Relaxed structures from a DFT study of Cl substituting for Si at the coincidence interface of B20 CoSi(001) with Ti(0001)

They can include metastable forms and reference structures, such as a clean host or a free molecule. Learned potentials proposed many of the starting structures, and made any amorphous part.

A periodic cell (Co72Si72Ti60), relaxed in r2SCAN with the first 39 atoms held:
204
Lattice="8.7644 0 0 -4.3822 13.1466 0 -0.5568 0.8516 22.4265" pbc="T T T"
Ti 0.111 4.222 18.52
Ti 4.551 6.603 18.522
Ti 4.428 11.947 18.452
Ti 4.497 1.356 18.684
Ti 0.084 9.249 18.672
Ti 2.911 4.484 18.986
Ti -1.334 6.698 18.956
Ti -2.708 9.281 19.018
Ti 7.466 1.507 19.138
Ti 1.796 1.921 19.108
Ti 3.014 9.566 19.143
Ti 6.134 4.07 19.152
Ti 1.827 7.018 19.178
Ti 1.752 12.111 19.162
Ti -1.797 12.254 19.228
Si -0.18 3.221 20.836
Si 4.22 3.202 20.804
Co 0.727 5.451 20.755
Co 5.112 5.558 20.763
Si 4.209 7.787 20.784
Co 0.681 0.978 20.904
Co 5.21 1.097 20.881
Si -0.12 7.792 20.871
Co 0.829 9.996 20.851
Co 5.079 10.062 20.914
Si 4.046 12.08 20.899
Si -0.081 12.095 21.037
Si 2.914 1.052 21.503
Si -1.48 5.448 21.462
Si 2.891 5.506 21.492
Si -1.456 9.915 21.501
Co 2.01 3.299 21.65
Co -2.36 7.752 21.628
Co 6.377 3.297 21.727
Co 2.012 7.764 21.725
Si 7.277 1.048 21.767
Si 2.903 9.891 21.763
Co -2.349 12.098 21.817
Co 1.991 12.1 21.922
Co 0.357 5.912 0.526
Co 4.747 5.94 0.514
Co 0.396 1.536 0.603
Co 4.732 1.511 0.557
Si 1.237 3.771 0.56
Si 5.605 3.781 0.567
Si 1.228 8.16 0.644
Si 5.639 8.175 0.613
Co 0.353 10.269 0.664
Co 4.756 10.339 0.682
Si -3.135 12.524 0.708
Si 1.212 12.543 0.726
Si 2.603 1.574 1.417
Co 3.476 3.716 1.436
Si -1.79 5.948 1.352
Si 2.602 5.942 1.393
Si 6.973 1.583 1.451
Co -0.906 3.715 1.453
Co -0.914 8.094 1.486
Co 3.484 8.095 1.512
Si -1.78 10.328 1.485
Si 2.604 10.333 1.544
Co -0.91 12.492 1.547
Co 3.476 12.495 1.579
Co 1.263 4.626 2.726
Co 5.64 4.633 2.721
Co 1.268 0.271 2.816
Co 5.642 0.272 2.819
Si 0.389 2.401 2.816
Si 4.764 2.401 2.81
Si 0.386 6.758 2.783
Si 4.782 6.763 2.794
Co 1.258 9.001 2.797
Co 5.644 9.009 2.789
Si 0.389 11.163 2.874
Si 4.784 11.168 2.886
Si -0.993 4.577 3.591
Si 3.399 4.573 3.593
Si -0.981 8.959 3.635
Si 3.395 0.206 3.671
Si 7.775 0.208 3.687
Co 2.532 2.438 3.681
Co 6.906 2.443 3.689
Co -1.858 6.812 3.653
Co 2.525 6.81 3.655
Si 3.407 8.958 3.654
Co -1.848 11.21 3.724
Co 2.527 11.211 3.737
Co 0.314 5.887 4.917
Co 4.706 5.887 4.932
Co 0.322 1.522 4.978
Co 4.71 1.521 4.98
Si 1.183 3.748 4.978
Si 5.572 3.751 4.994
Si 1.194 8.131 4.991
Si 5.58 8.133 5.001
Co 0.32 10.287 4.992
Co 4.711 10.288 5.001
Si -3.185 12.524 5.059
Si 1.195 12.526 5.06
Si 2.556 1.553 5.841
Co 3.43 3.687 5.844
Si -1.833 5.935 5.788
Si 2.552 5.923 5.77
Co -0.958 8.102 5.838
Co 3.427 8.091 5.846
Si 6.935 1.558 5.853
Co -0.961 3.702 5.858
Si -1.821 10.341 5.861
Si 2.572 10.336 5.857
Co -0.95 12.478 5.921
Co 3.434 12.47 5.928
Co 1.2 4.611 7.098
Co 5.589 4.611 7.135
Si 0.33 6.754 7.132
Co 1.235 9.012 7.119
Co 5.601 9.005 7.145
Si 0.346 2.374 7.216
Si 4.733 2.366 7.241
Si 4.717 6.757 7.166
Co -3.139 13.387 7.196
Co 1.236 13.381 7.213
Si 0.367 11.162 7.252
Si 4.745 11.155 7.295
Si 3.324 4.562 7.95
Co 2.462 6.784 7.945
Si -1.068 4.581 8.001
Co -1.881 6.827 7.972
Si 3.377 8.941 8.007
Si -1.021 8.953 7.988
Co 2.502 2.407 8.061
Co 6.89 2.416 8.081
Co -1.886 11.193 8.126
Co 2.512 11.169 8.128
Si -1.007 13.32 8.095
Si 3.365 13.315 8.081
Co 0.229 5.889 9.258
Co 4.581 5.866 9.263
Si 1.16 8.086 9.286
Co 0.301 10.214 9.337
Co 0.283 1.486 9.368
Co 4.686 1.495 9.443
Si 5.517 3.717 9.414
Si 1.126 3.759 9.364
Si 5.584 8.088 9.375
Co 4.697 10.212 9.453
Si 1.183 12.439 9.571
Si -3.188 12.477 9.623
Si 2.337 5.884 10.114
Co 3.354 7.949 10.123
Si 2.482 1.537 10.227
Co -0.947 3.709 10.247
Co 3.294 3.741 10.174
Co -0.904 8.012 10.233
Si 6.907 1.613 10.292
Ti 6.67 5.871 10.313
Si -1.82 10.156 10.253
Si 2.486 10.166 10.272
Co 3.4 12.38 10.335
Co -0.968 12.473 10.339
Ti 0.103 0.662 11.925
Ti 1.508 8.265 11.863
Ti 4.772 8.327 11.914
Ti 1.495 3.211 11.987
Ti 4.771 3.152 11.961
Ti 0.209 5.725 11.969
Ti 0.195 10.824 11.955
Ti 1.282 13.451 12.065
Ti -3.023 11.251 12.157
Ti 3.324 5.843 12.382
Ti 2.994 0.548 12.504
Ti 7.459 3.405 12.541
Ti -1.275 8.418 12.502
Ti 3.031 11.248 12.531
Si 5.907 5.857 12.629
Ti 3.046 9.045 14.22
Ti 7.301 1.183 14.278
Ti 1.259 1.613 14.34
Ti 3.008 3.782 14.27
Ti 1.427 6.825 14.28
Ti -3.064 9.537 14.335
Ti -1.23 6.408 14.443
Ti -1.347 11.681 14.369
Ti 1.245 12.111 14.413
Ti 5.653 4.18 14.484
Ti 4.637 1.608 14.62
Ti 0.358 9.493 14.625
Ti 0.358 4.256 14.652
Ti 4.784 6.932 14.67
Ti -4.085 12.183 14.665
Ti 2.945 5.693 16.405
Ti 2.804 10.925 16.446
Ti 7.276 3.039 16.498
Ti -1.513 8.322 16.484
Ti -1.537 13.576 16.547
Ti 1.906 3.113 16.7
Ti 6.325 5.636 16.748
Ti 1.91 8.353 16.709
Ti 0.208 0.927 16.78
Ti 0.302 6.183 16.763
Ti 4.533 8.787 16.78
Ti -2.509 10.952 16.779
Ti 1.912 13.587 16.769
Ti 4.55 3.479 16.866
Ti 0.14 11.414 16.882

A slab (ClCo72Si71Ti60, net moment 20 μB), relaxed in r2SCAN with the first 39 atoms held:
204
Lattice="8.7644 0 0 -4.3822 13.1466 0 0 0 33.56" pbc="T T F"
Ti 4.428 11.947 12.849
Ti 0.111 4.222 12.916
Ti 4.551 6.603 12.919
Ti 4.497 1.356 13.08
Ti 0.084 9.249 13.068
Ti 2.911 4.484 13.382
Ti -1.334 6.698 13.352
Ti -2.708 9.281 13.414
Ti 7.466 1.507 13.534
Ti 1.796 1.921 13.504
Ti 6.134 4.07 13.548
Ti 3.014 9.566 13.54
Ti 1.827 7.018 13.574
Ti 1.752 12.111 13.559
Ti -1.797 12.254 13.624
Si -0.18 3.221 15.232
Si 4.22 3.202 15.201
Co 0.727 5.451 15.152
Co 5.112 5.558 15.16
Si 4.209 7.787 15.181
Co 0.829 9.996 15.248
Co 0.681 0.978 15.3
Co 5.21 1.097 15.277
Si -0.12 7.792 15.267
Co 5.079 10.062 15.31
Si 4.046 12.08 15.295
Si -0.081 12.095 15.434
Si 2.914 1.052 15.899
Si -1.48 5.448 15.858
Si 2.891 5.506 15.888
Si -1.456 9.915 15.897
Co 2.01 3.299 16.046
Co -2.36 7.752 16.024
Co 6.377 3.297 16.123
Co 2.012 7.764 16.122
Si 7.277 1.048 16.164
Si 2.903 9.891 16.159
Co -2.349 12.098 16.213
Co 1.991 12.1 16.318
Cl 6.006 7.564 4.816
Ti 5.7 0.492 6.54
Ti 1.335 3.071 6.507
Ti 0.09 5.588 6.539
Ti 5.722 5.702 6.457
Ti 4.316 8.32 6.486
Ti 1.318 8.416 6.546
Ti -0.025 0.383 6.555
Ti 4.427 2.982 6.557
Ti -0.04 10.909 6.585
Ti -3.073 11.115 6.562
Ti 2.998 0.565 6.847
Ti 7.368 3.234 6.831
Ti -1.393 8.451 6.794
Ti 3 5.825 6.872
Ti 2.972 11.076 6.866
Ti 2.91 3.794 8.641
Ti -1.452 6.415 8.602
Ti 7.274 1.202 8.666
Ti 1.268 1.501 8.721
Ti 5.636 4.152 8.723
Ti 1.258 6.808 8.703
Ti 2.906 9.07 8.688
Ti -3.122 9.439 8.668
Ti -1.487 11.728 8.73
Ti 1.24 12.052 8.745
Ti 4.548 1.536 9.048
Ti 0.197 4.173 9.001
Ti 4.631 6.828 8.953
Ti 0.163 9.459 9.048
Ti 4.53 12.062 9.057
Ti 2.848 5.695 10.81
Ti 7.201 3.015 10.929
Ti -1.588 8.26 10.899
Ti 2.742 10.91 10.924
Ti 2.796 0.409 11.014
Ti 6.247 0.414 11.145
Ti 1.848 3.097 11.078
Ti 6.26 5.615 11.079
Ti 0.207 6.155 11.12
Ti 1.826 8.334 11.132
Ti -2.56 10.911 11.138
Ti 0.164 0.894 11.167
Ti 4.498 3.489 11.221
Ti 4.474 8.74 11.155
Ti 0.086 11.407 11.271
Co 4.208 6.795 17.34
Co -0.155 2.402 17.425
Co 4.192 2.367 17.385
Si 0.704 4.635 17.39
Si 5.064 4.641 17.401
Co -0.188 6.768 17.356
Si 5.096 9.033 17.444
Si 0.698 0.237 17.53
Si 5.061 0.258 17.549
Si 0.688 9.015 17.477
Co -0.199 11.127 17.488
Co 4.214 11.191 17.508
Si 2.067 2.447 18.241
Si 2.067 6.808 18.228
Si 6.438 6.813 18.188
Si 6.437 2.446 18.282
Co -1.436 4.572 18.286
Co 2.942 4.586 18.274
Co -1.45 8.946 18.324
Co 2.948 8.95 18.348
Si -2.322 11.181 18.318
Co 2.943 0.197 18.366
Co 7.321 0.208 18.408
Si 2.07 11.191 18.373
Co 0.749 1.142 19.63
Co 5.109 1.14 19.64
Si 4.244 3.279 19.642
Co 0.737 5.498 19.565
Co 5.127 5.505 19.562
Si -0.135 7.623 19.635
Si 4.264 7.63 19.638
Co 0.735 9.859 19.634
Co 5.122 9.862 19.631
Si -0.129 3.277 19.651
Si -0.136 12.021 19.702
Si 4.259 12.028 19.708
Si -1.5 5.454 20.444
Si 2.885 5.455 20.441
Si 2.875 1.083 20.494
Si 7.258 1.085 20.507
Co 2.017 3.325 20.512
Co 6.39 3.326 20.523
Co -2.367 7.678 20.514
Co 2.005 7.675 20.509
Si -1.498 9.815 20.477
Si 2.886 9.814 20.497
Co -2.367 12.073 20.548
Co 2.004 12.075 20.564
Co -0.185 2.407 21.806
Co 4.194 2.407 21.806
Si 0.687 4.635 21.84
Si 5.073 4.641 21.845
Co -0.192 6.758 21.8
Co 4.201 6.765 21.786
Co -0.192 11.138 21.823
Co 4.198 11.148 21.821
Si 0.689 0.258 21.864
Si 5.066 0.258 21.87
Si 0.694 8.994 21.858
Si 5.073 8.996 21.858
Co 2.925 0.208 22.731
Co 7.312 0.209 22.731
Si 2.054 2.454 22.664
Si 6.441 2.458 22.67
Co -1.445 4.601 22.74
Co 2.932 4.586 22.714
Si 2.068 6.819 22.655
Si 6.442 6.824 22.676
Co -1.447 8.962 22.728
Co 2.931 8.958 22.726
Si -2.327 11.204 22.675
Si 2.063 11.201 22.682
Co 0.742 1.141 23.999
Co 5.133 1.137 23.997
Co 0.75 5.519 23.977
Co 5.128 5.514 23.995
Co 0.744 9.891 23.996
Co 5.122 9.888 23.999
Si -0.146 3.285 24.075
Si 4.238 3.276 24.07
Si -0.146 7.643 24.078
Si 4.243 7.635 24.079
Si -0.142 12.037 24.072
Si 4.238 12.034 24.07
Si 2.864 1.067 24.877
Si 7.256 1.062 24.886
Co 1.986 3.3 24.894
Co 6.378 3.294 24.897
Si 2.876 5.455 24.879
Co -2.387 7.692 24.921
Co 2.004 7.675 24.873
Si -1.506 9.845 24.856
Si 2.876 9.825 24.887
Co -2.392 12.06 24.887
Co 1.989 12.056 24.89
Si -1.568 5.503 24.97
Co -0.105 6.758 26.14
Co 4.221 2.344 26.16
Co -0.159 2.366 26.173
Co 4.227 6.711 26.199
Co -0.147 11.123 26.17
Co 4.234 11.138 26.172
Si 0.727 0.219 26.444
Si 5.11 0.207 26.442
Si 5.073 4.543 26.398
Si 0.715 4.624 26.414
Si 0.736 8.967 26.427
Si 5.085 8.992 26.369
Co 7.298 0.149 27.004
Co 2.917 0.16 26.995
Co -1.484 4.501 27.045
Co 2.9 4.53 27.004
Co -1.469 8.907 26.954
Co 2.916 8.92 27.014
Si -2.291 11.144 27.047
Si 6.448 2.327 27.063
Si 2.081 2.359 27.052
Si 2.083 6.741 27.057
Si 2.092 11.128 27.055

A slab (ClCo72Si71Ti60, net moment 21.1 μB), relaxed in r2SCAN with the first 39 atoms held:
204
Lattice="8.7644 0 0 -4.3822 13.1466 0 0 0 33.56" pbc="T T F"
Ti 4.428 11.947 12.849
Ti 0.111 4.222 12.916
Ti 4.551 6.603 12.919
Ti 4.497 1.356 13.08
Ti 0.084 9.249 13.068
Ti 2.911 4.484 13.382
Ti -1.334 6.698 13.352
Ti -2.708 9.281 13.414
Ti 7.466 1.507 13.534
Ti 1.796 1.921 13.504
Ti 6.134 4.07 13.548
Ti 3.014 9.566 13.54
Ti 1.827 7.018 13.574
Ti 1.752 12.111 13.559
Ti -1.797 12.254 13.624
Si -0.18 3.221 15.232
Si 4.22 3.202 15.201
Co 0.727 5.451 15.152
Co 5.112 5.558 15.16
Si 4.209 7.787 15.181
Co 0.829 9.996 15.248
Co 0.681 0.978 15.3
Co 5.21 1.097 15.277
Si -0.12 7.792 15.267
Co 5.079 10.062 15.31
Si 4.046 12.08 15.295
Si -0.081 12.095 15.434
Si 2.914 1.052 15.899
Si -1.48 5.448 15.858
Si 2.891 5.506 15.888
Si -1.456 9.915 15.897
Co 2.01 3.299 16.046
Co -2.36 7.752 16.024
Co 6.377 3.297 16.123
Co 2.012 7.764 16.122
Si 7.277 1.048 16.164
Si 2.903 9.891 16.159
Co -2.349 12.098 16.213
Co 1.991 12.1 16.318
Ti 5.706 0.489 6.543
Ti 4.42 2.983 6.549
Ti 1.333 3.102 6.51
Ti 0.042 5.629 6.518
Ti 5.71 5.731 6.497
Ti 4.403 8.275 6.531
Ti 1.312 8.391 6.52
Ti -3.071 11.031 6.545
Ti 0.016 0.374 6.559
Ti -0.003 10.91 6.574
Ti 2.995 0.575 6.847
Ti 7.38 3.212 6.824
Ti 2.996 5.842 6.834
Ti -1.396 8.486 6.838
Ti 2.965 11.114 6.869
Ti 2.922 3.811 8.638
Ti -1.467 6.446 8.613
Ti 7.283 1.191 8.663
Ti 1.274 1.521 8.723
Ti 5.654 4.148 8.716
Ti 1.262 6.804 8.693
Ti 2.907 9.075 8.659
Ti -3.116 9.432 8.712
Ti -1.491 11.727 8.71
Ti 1.232 12.061 8.757
Ti 4.552 1.542 9.046
Ti 0.187 4.185 8.986
Ti 4.596 6.811 8.977
Ti 0.17 9.468 9.046
Ti 4.542 12.066 9.052
Ti 2.837 5.694 10.828
Ti 7.205 3.01 10.927
Ti -1.581 8.262 10.908
Ti 2.744 10.91 10.914
Ti 2.799 0.409 11.008
Ti 6.25 0.415 11.147
Ti 1.845 3.098 11.075
Ti 6.258 5.614 11.08
Ti 0.2 6.151 11.116
Ti 1.826 8.333 11.124
Ti -2.557 10.915 11.138
Ti 0.167 0.892 11.168
Ti 4.497 3.49 11.217
Ti 4.471 8.741 11.163
Ti 0.087 11.411 11.271
Co 4.208 6.795 17.34
Co -0.154 2.401 17.426
Co 4.192 2.366 17.385
Si 0.703 4.635 17.39
Si 5.064 4.641 17.401
Co -0.188 6.768 17.355
Si 5.096 9.033 17.444
Si 0.698 0.237 17.53
Si 5.061 0.257 17.549
Si 0.687 9.016 17.477
Co -0.198 11.127 17.488
Co 4.214 11.191 17.508
Si 2.067 2.446 18.241
Si 2.067 6.808 18.227
Si 6.438 6.813 18.188
Si 6.438 2.446 18.282
Co -1.436 4.572 18.286
Co 2.941 4.585 18.274
Co -1.449 8.946 18.323
Co 2.947 8.951 18.348
Si -2.322 11.182 18.318
Co 2.943 0.196 18.366
Co 7.322 0.208 18.409
Si 2.07 11.191 18.373
Co 0.751 1.141 19.632
Co 5.111 1.139 19.64
Si 4.245 3.277 19.641
Co 0.736 5.498 19.565
Co 5.127 5.504 19.56
Si -0.136 7.623 19.636
Si 4.263 7.63 19.636
Co 0.735 9.86 19.634
Co 5.122 9.864 19.63
Si -0.128 3.276 19.652
Si -0.134 12.021 19.703
Si 4.261 12.029 19.709
Si -1.499 5.455 20.443
Si 2.883 5.454 20.438
Si 2.878 1.081 20.495
Si 7.259 1.085 20.509
Co 2.016 3.323 20.512
Co 6.392 3.323 20.52
Co -2.369 7.679 20.51
Co 2.005 7.675 20.508
Si -1.498 9.816 20.477
Si 2.886 9.815 20.497
Co -2.364 12.073 20.55
Co 2.005 12.075 20.566
Co -0.181 2.404 21.807
Co 4.201 2.405 21.806
Si 0.689 4.637 21.842
Si 5.071 4.638 21.836
Co -0.188 6.76 21.8
Co 4.194 6.765 21.783
Co -0.189 11.138 21.826
Co 4.198 11.151 21.821
Si 0.691 0.255 21.867
Si 5.07 0.258 21.875
Si 0.692 8.992 21.86
Si 5.072 8.999 21.855
Co 2.929 0.203 22.735
Co 7.315 0.209 22.736
Si 2.059 2.445 22.659
Si 6.444 2.457 22.673
Co -1.445 4.596 22.733
Co 2.928 4.584 22.708
Si 2.058 6.816 22.656
Si 6.44 6.824 22.659
Co -1.444 8.97 22.727
Co 2.925 8.956 22.722
Si -2.324 11.204 22.679
Si 2.066 11.2 22.685
Co 0.75 1.133 24.004
Co 5.143 1.137 24.007
Co 0.738 5.521 24
Co 5.125 5.51 23.975
Co 0.741 9.894 24
Co 5.121 9.889 23.993
Si -0.14 3.278 24.068
Si 4.249 3.274 24.066
Si -0.166 7.64 24.094
Si 4.237 7.637 24.059
Si -0.14 12.036 24.078
Si 4.241 12.032 24.08
Si 2.878 1.061 24.885
Si 7.261 1.064 24.891
Co 2.002 3.28 24.88
Co 6.391 3.315 24.912
Si 2.868 5.441 24.864
Si -1.556 5.506 24.92
Co -2.389 7.686 24.866
Co 1.971 7.669 24.886
Si -1.518 9.824 24.88
Si 2.885 9.82 24.88
Co -2.39 12.053 24.902
Co 1.996 12.052 24.899
Co 4.196 6.703 26.13
Co -0.155 2.37 26.174
Co 4.238 2.357 26.164
Co -0.122 6.729 26.225
Co -0.151 11.118 26.175
Co 4.251 11.113 26.184
Si 5.118 0.213 26.444
Si 0.749 4.566 26.374
Si 5.089 4.593 26.381
Si 5.091 8.938 26.35
Si 0.755 9.015 26.367
Si 0.734 0.22 26.45
Co 2.925 0.156 27.004
Co 7.305 0.159 27.01
Co 2.911 4.521 27.001
Co -1.439 8.88 27.008
Co 2.913 8.913 27.012
Si 2.095 2.356 27.059
Si 6.463 2.364 27.066
Co -1.452 4.556 27.072
Si 2.117 6.727 27.064
Si -2.282 11.126 27.064
Si 2.107 11.134 27.063
Cl -1.321 6.663 28.171
